Relaxed structures from a DFT study of the coincidence interface of Cu(111) with Ta-terminated rock-salt TaN(111)

They can include metastable forms and reference structures, such as a clean host or a free molecule. Learned potentials proposed many of the starting structures, and made any amorphous part.

A slab (Cu91N27Ta36), relaxed in r2SCAN with the first 31 atoms held:
154
Lattice="8.849 2.1896 0 -6.3207 6.5687 0 0 0 35.8772" pbc="T T F"
N 7.215 2.768 13.201
N 2.068 4.055 13.226
N 5.17 4.877 13.2
N -0.067 6.263 13.234
N 3.069 7.155 13.171
N 1.239 1.227 13.309
N 4.241 1.917 13.326
N -2.952 5.534 13.31
N -0.879 3.367 13.361
Ta 1.726 5.855 14.443
Ta 3.802 3.659 14.53
Ta -3.363 7.284 14.474
Ta -0.328 8.025 14.547
Ta 0.859 2.966 14.59
Ta -1.238 5.134 14.582
Ta 4.595 6.514 14.572
Ta 2.549 8.715 14.57
Ta 6.714 4.328 14.693
Cu 2.815 2.217 16.687
Cu 1.881 4.418 16.67
Cu -4.516 6.466 16.713
Cu 0.386 6.465 16.668
Cu 2.893 6.743 16.688
Cu -1.986 6.762 16.699
Cu 0.352 1.827 16.827
Cu 7.64 2.165 16.799
Cu 5.226 2.514 16.79
Cu -0.539 4.129 16.812
Cu -2.955 4.54 16.802
Cu 4.375 4.782 16.771
Cu -2.065 2.259 17.165
Ta -1.951 2.322 6.642
Ta 0.176 0.11 6.674
Ta 3.12 0.873 6.727
Ta 1.005 3.038 6.736
Ta -4.076 4.527 6.676
Ta -1.121 5.245 6.735
Ta 6.006 1.552 6.752
Ta 3.911 3.734 6.753
Ta 1.844 5.971 6.901
N 5.658 3.313 7.915
N -0.312 1.811 7.967
N -2.395 3.976 7.971
N 3.698 5.481 7.998
N -4.474 6.216 7.966
N 1.425 7.842 7.991
N 2.631 2.473 8.109
N 0.357 4.544 8.09
N -1.62 6.893 8.109
Ta 2.229 4.327 9.112
Ta 0.217 6.422 9.115
Ta 3.091 7.174 9.316
Ta 1.244 1.189 9.371
Ta 4.451 2.155 9.387
Ta 7.26 2.854 9.383
Ta -0.877 3.35 9.419
Ta 5.264 4.928 9.38
Ta -2.952 5.558 9.375
N 3.096 0.852 10.38
N 1.036 3.054 10.447
N -1.097 5.27 10.445
N 3.74 3.802 10.605
N 1.749 5.88 10.639
N -0.257 7.947 10.615
N 4.62 6.535 10.785
N 2.512 8.723 10.793
N 6.733 4.347 10.935
Ta -0.265 1.85 11.912
Ta 2.561 2.367 11.892
Ta 5.395 3.069 11.881
Ta -2.359 4.021 11.909
Ta 0.361 4.54 11.896
Ta -4.458 6.232 11.87
Ta -1.734 6.812 11.894
Ta 3.386 5.313 12.069
Ta 1.24 7.534 12.079
Cu 3.029 3.705 18.796
Cu -0.816 5.832 18.805
Cu 1.715 5.873 18.79
Cu 2.938 8.099 18.809
Cu 1.739 1.468 18.872
Cu 4.212 1.505 18.863
Cu 0.533 3.618 18.895
Cu -3.317 5.911 18.872
Cu 4.266 5.975 18.869
Cu 0.356 8.031 18.882
Cu -0.812 1.45 19.023
Cu -2.036 3.727 19.025
Cu 5.468 3.709 19.006
Cu 1.741 2.952 20.946
Cu 0.453 5.148 20.903
Cu 2.98 5.148 20.893
Cu -4.609 5.167 20.934
Cu -0.828 7.322 20.942
Cu 1.715 7.335 20.898
Cu 0.475 0.759 20.978
Cu 2.983 0.769 20.963
Cu 4.227 2.947 20.972
Cu 6.762 2.939 21.002
Cu -0.792 2.959 21.005
Cu -2.077 5.173 20.983
Cu 5.497 5.163 20.999
Cu -2.076 2.227 23.043
Cu 0.461 2.225 23.034
Cu 2.977 2.224 23.034
Cu 5.502 2.222 23.031
Cu 8.045 2.219 23.02
Cu -3.343 4.424 23.031
Cu -0.808 4.427 23.025
Cu 1.715 4.421 22.99
Cu 4.233 4.416 23.019
Cu -4.598 6.602 23.033
Cu -2.076 6.614 23.037
Cu 0.455 6.608 22.991
Cu 2.98 6.603 22.985
Cu -0.81 1.493 25.089
Cu 1.716 1.494 25.094
Cu 4.242 1.499 25.096
Cu -2.074 3.69 25.09
Cu 0.454 3.688 25.078
Cu 2.974 3.689 25.078
Cu 5.503 3.688 25.088
Cu -3.338 5.877 25.095
Cu -0.807 5.881 25.08
Cu 1.717 5.877 25.06
Cu 4.242 5.878 25.075
Cu 0.452 8.065 25.076
Cu 2.982 8.059 25.077
Cu 0.453 0.763 27.144
Cu -0.81 2.956 27.14
Cu 1.715 2.957 27.141
Cu 4.241 2.959 27.144
Cu 6.771 2.956 27.14
Cu -4.605 5.145 27.142
Cu -2.073 5.149 27.145
Cu 0.454 5.147 27.133
Cu 2.978 5.148 27.132
Cu 5.507 5.148 27.14
Cu -0.811 7.337 27.142
Cu 1.715 7.334 27.132
Cu 2.98 0.767 27.152
Cu -2.077 2.227 29.181
Cu 0.452 2.226 29.183
Cu 2.979 2.227 29.187
Cu 5.508 2.227 29.183
Cu 8.036 2.226 29.181
Cu -3.34 4.416 29.184
Cu -0.812 4.416 29.181
Cu 1.715 4.417 29.178
Cu 4.243 4.417 29.181
Cu -4.605 6.604 29.188
Cu -2.076 6.606 29.188
Cu 0.452 6.605 29.179
Cu 2.979 6.605 29.177

A slab (Cu91N27Ta36), relaxed in r2SCAN with the first 31 atoms held:
154
Lattice="8.849 2.1896 0 -6.3207 6.5687 0 0 0 36.2075" pbc="T T F"
N 3.069 7.155 15.63
N 7.215 2.768 15.661
N 2.068 4.055 15.685
N 5.17 4.877 15.66
N -0.067 6.263 15.693
N 1.239 1.227 15.768
N 4.241 1.917 15.786
N -0.879 3.367 15.821
N -2.952 5.534 15.769
Ta 1.726 5.855 16.903
Ta -3.363 7.284 16.934
Ta 3.802 3.659 16.989
Ta -1.238 5.134 17.041
Ta 4.595 6.514 17.032
Ta -0.328 8.025 17.007
Ta 2.549 8.715 17.03
Ta 0.859 2.966 17.05
Ta 6.714 4.328 17.153
Cu 2.815 2.217 19.146
Cu 1.881 4.418 19.13
Cu 0.386 6.465 19.127
Cu 2.893 6.743 19.148
Cu 5.226 2.514 19.25
Cu 4.375 4.782 19.231
Cu -4.516 6.466 19.172
Cu -1.986 6.762 19.159
Cu 0.352 1.827 19.287
Cu 7.64 2.165 19.259
Cu -0.539 4.129 19.272
Cu -2.955 4.54 19.262
Cu -2.065 2.259 19.625
Cu -1.972 2.301 6.29
Cu 0.346 1.648 7.018
Cu -0.207 3.999 7.018
Cu -2.535 4.642 7.019
Cu 7.456 2.153 7.086
Cu 2.738 2.253 7.09
Cu 5.146 2.824 7.064
Cu 4.564 5.158 7.085
Cu -4.259 6.425 7.08
Cu -1.838 7.008 7.089
Cu 2.178 4.567 7.212
Cu 0.453 6.359 7.213
Cu 2.874 6.964 7.237
Ta -1.939 2.333 8.826
Ta 0.192 0.137 9.169
Ta 3.123 0.877 9.207
Ta 5.988 1.546 9.224
Ta 1.011 3.042 9.171
Ta 3.902 3.716 9.223
Ta -4.051 4.543 9.17
Ta -1.117 5.251 9.171
Ta 1.811 5.94 9.42
N 5.731 3.385 10.286
N -0.353 1.847 10.37
N -2.362 3.935 10.373
N 3.655 5.491 10.422
N 1.434 7.799 10.415
N -4.476 6.214 10.453
N 2.616 2.478 10.6
N 0.413 4.598 10.558
N -1.616 6.877 10.6
Ta 2.26 4.307 11.64
Ta 0.198 6.457 11.644
Ta 1.244 1.198 11.83
Ta 4.47 2.172 11.802
Ta 7.263 2.832 11.794
Ta -0.868 3.362 11.846
Ta 5.242 4.932 11.793
Ta -2.945 5.558 11.834
Ta 3.094 7.177 11.797
N 3.114 0.87 12.83
N 1.029 3.046 12.92
N -1.105 5.265 12.918
N 3.763 3.787 13.105
N 1.75 5.881 13.142
N -0.272 7.971 13.114
N 6.735 4.348 13.33
N 4.619 6.522 13.253
N 2.501 8.723 13.261
Ta -4.46 6.228 14.324
Ta -0.268 1.843 14.371
Ta 2.551 2.35 14.36
Ta 5.404 3.077 14.363
Ta -2.365 4.016 14.368
Ta 0.352 4.531 14.354
Ta -1.751 6.803 14.362
Ta 3.385 5.318 14.551
Ta 1.244 7.534 14.56
Cu 1.715 5.874 21.248
Cu 1.739 1.468 21.331
Cu 4.212 1.506 21.322
Cu 3.03 3.706 21.254
Cu -0.814 5.832 21.264
Cu -3.315 5.912 21.33
Cu 4.266 5.977 21.326
Cu 0.356 8.031 21.341
Cu 2.938 8.1 21.267
Cu 0.535 3.618 21.353
Cu -0.813 1.451 21.482
Cu -2.035 3.727 21.484
Cu 5.469 3.711 21.465
Cu 2.981 5.15 23.35
Cu 0.476 0.76 23.436
Cu 2.984 0.77 23.421
Cu 4.226 2.948 23.429
Cu 1.742 2.952 23.404
Cu 0.454 5.148 23.361
Cu -4.608 5.169 23.393
Cu -2.077 5.175 23.44
Cu -0.829 7.323 23.399
Cu 1.715 7.336 23.356
Cu 6.761 2.94 23.46
Cu -0.79 2.959 23.463
Cu 5.498 5.165 23.456
Cu 1.714 4.422 25.443
Cu 0.456 6.61 25.445
Cu 2.981 6.604 25.439
Cu -2.076 2.229 25.498
Cu 0.46 2.226 25.49
Cu 2.977 2.225 25.49
Cu 5.501 2.225 25.486
Cu 8.045 2.221 25.474
Cu -3.341 4.426 25.486
Cu -0.807 4.428 25.479
Cu 4.233 4.418 25.472
Cu -4.597 6.603 25.488
Cu -2.075 6.616 25.493
Cu -0.809 1.494 27.539
Cu 1.717 1.496 27.546
Cu 4.243 1.501 27.548
Cu -2.073 3.693 27.539
Cu 0.455 3.69 27.527
Cu 2.975 3.691 27.527
Cu 5.503 3.69 27.537
Cu -3.337 5.88 27.547
Cu -0.806 5.883 27.53
Cu 1.717 5.879 27.507
Cu 4.243 5.88 27.524
Cu 0.452 8.067 27.526
Cu 2.982 8.061 27.527
Cu 0.451 0.766 29.576
Cu 2.981 0.77 29.588
Cu -0.81 2.959 29.572
Cu 1.716 2.96 29.575
Cu 4.242 2.962 29.577
Cu 6.772 2.958 29.572
Cu -4.605 5.147 29.575
Cu -2.073 5.149 29.578
Cu 0.456 5.149 29.564
Cu 2.978 5.151 29.562
Cu 5.508 5.15 29.572
Cu -0.81 7.339 29.576
Cu 1.716 7.336 29.563
